Relaxed crystal structures

Na12CaO7 (R-3), relaxed in r2SCAN+rVV10:
{"group": "R-3", "cell": {"a": 10.415, "c": 9.38}, "sites": [["O", "3a", 0, 0, 0], ["Ca", "3b", 0, 0, 0.5], ["O", "18f", 0.1884, 0.2233, 0.6332], ["Na", "18f", 0.1769, 0.186, 0.8742], ["Na", "18f", 0.2227, 0.2483, 0.3848]]}

Na6Li6MgO7 (R-3), relaxed in r2SCAN+rVV10:
{"group": "R-3", "cell": {"a": 9.092, "c": 9.501}, "sites": [["O", "3a", 0, 0, 0], ["Mg", "3b", 0, 0, 0.5], ["O", "18f", 0.1916, 0.2106, 0.6282], ["Na", "18f", 0.1944, 0.1864, 0.8666], ["Li", "18f", 0.235, 0.024, 0.6295]]}

Na6Li6MgO7 (R-3), relaxed in r2SCAN+rVV10:
{"group": "R-3", "cell": {"a": 10.289, "c": 8.338}, "sites": [["O", "3a", 0, 0, 0], ["Mg", "3b", 0, 0, 0.5], ["O", "18f", 0.1647, 0.1943, 0.6546], ["Li", "18f", 0.1058, 0.1609, 0.8556], ["Na", "18f", 0.2335, 0.262, 0.3995]]}

Ba3TeO6 (R-3), relaxed in r2SCAN+rVV10:
{"group": "R-3", "cell": {"a": 10.323, "c": 12.033}, "sites": [["Ba", "18f", 0.0354, 0.2693, 0.2108], ["Te", "3a", 0, 0, 0], ["Te", "3b", 0, 0, 0.5], ["O", "18f", 0.0238, 0.1639, 0.9059], ["O", "18f", 0.0202, 0.1665, 0.4098]]}

La3BiO6 (R-3), relaxed in r2SCAN+rVV10:
{"group": "R-3", "cell": {"a": 10.227, "c": 11.901}, "sites": [["La", "18f", 0.039, 0.2656, 0.2085], ["Bi", "3a", 0, 0, 0], ["Bi", "3b", 0, 0, 0.5], ["O", "18f", 0.0281, 0.188, 0.8714], ["O", "18f", 0.0281, 0.2189, 0.4045]]}

La6YBiO12 (R-3), relaxed in r2SCAN+rVV10:
{"group": "R-3", "cell": {"a": 10.172, "c": 11.817}, "sites": [["La", "18f", 0.0374, 0.2649, 0.2075], ["Y", "3a", 0, 0, 0], ["Bi", "3b", 0, 0, 0.5], ["O", "18f", 0.0281, 0.1842, 0.8778], ["O", "18f", 0.029, 0.22, 0.4047]]}

La7BiO12 (R-3), relaxed in r2SCAN+rVV10:
{"group": "R-3", "cell": {"a": 10.142, "c": 12.209}, "sites": [["La", "18f", 0.0376, 0.2659, 0.2132], ["La", "3a", 0, 0, 0], ["Bi", "3b", 0, 0, 0.5], ["O", "18f", 0.028, 0.187, 0.8681], ["O", "18f", 0.0243, 0.2179, 0.4048]]}

PbLa6HfO12 (R-3), relaxed in r2SCAN+rVV10:
{"group": "R-3", "cell": {"a": 10.267, "c": 11.528}, "sites": [["La", "18f", 0.0382, 0.2656, 0.2041], ["Hf", "3a", 0, 0, 0], ["Pb", "3b", 0, 0, 0.5], ["O", "18f", 0.0277, 0.1753, 0.8892], ["O", "18f", 0.0347, 0.2384, 0.4055]]}

LaNd6BiO12 (R-3), relaxed in r2SCAN+rVV10:
{"group": "R-3", "cell": {"a": 9.973, "c": 12.024}, "sites": [["Nd", "18f", 0.0378, 0.2654, 0.2131], ["La", "3a", 0, 0, 0], ["Bi", "3b", 0, 0, 0.5], ["O", "18f", 0.0279, 0.1869, 0.8653], ["O", "18f", 0.0222, 0.2196, 0.4043]]}

La7SbO12 (R-3), relaxed in r2SCAN+rVV10:
{"group": "R-3", "cell": {"a": 10.085, "c": 12.22}, "sites": [["La", "18f", 0.0385, 0.2667, 0.214], ["La", "3a", 0, 0, 0], ["Sb", "3b", 0, 0, 0.5], ["O", "18f", 0.0276, 0.1872, 0.868], ["O", "18f", 0.0231, 0.2134, 0.4059]]}

La7BiO12 (P3m1), relaxed in r2SCAN+rVV10:
{"group": "P3m1", "cell": {"a": 7.842, "c": 6.067}, "sites": [["Bi", "1c", "2/3", "1/3", 0.2634], ["La", "3d", 0.1677, 0.8323, 0.2435], ["La", "1b", "1/3", "2/3", 0.754], ["La", "3d", 0.8331, 0.1669, 0.7604], ["O", "1c", "2/3", "1/3", 0.6309], ["O", "3d", 0.1611, 0.8389, 0.6394], ["O", "1b", "1/3", "2/3", 0.3555], ["O", "3d", 0.8276, 0.1724, 0.3469], ["O", "1a", 0, 0, 0.0055], ["O", "3d", 0.4893, 0.5107, 0.9842]]}

La7BiO12 (Pa-3), relaxed in r2SCAN+rVV10:
{"group": "Pa-3", "cell": {"a": 11.311}, "sites": [["Bi", "4a", 0, 0, 0], ["La", "4b", 0.5, 0.5, 0.5], ["La", "24d", 0.2797, 0.0024, 0.2518], ["O", "24d", 0.1409, 0.1272, 0.902], ["O", "24d", 0.6372, 0.63, 0.3965]]}

La7BiO12 (R-3), relaxed in r2SCAN+rVV10:
{"group": "R-3", "cell": {"a": 10.344, "c": 11.729}, "sites": [["La", "18f", 0.0381, 0.265, 0.2067], ["Bi", "3a", 0, 0, 0], ["La", "3b", 0, 0, 0.5], ["O", "18f", 0.0282, 0.1881, 0.8713], ["O", "18f", 0.031, 0.222, 0.4048]]}
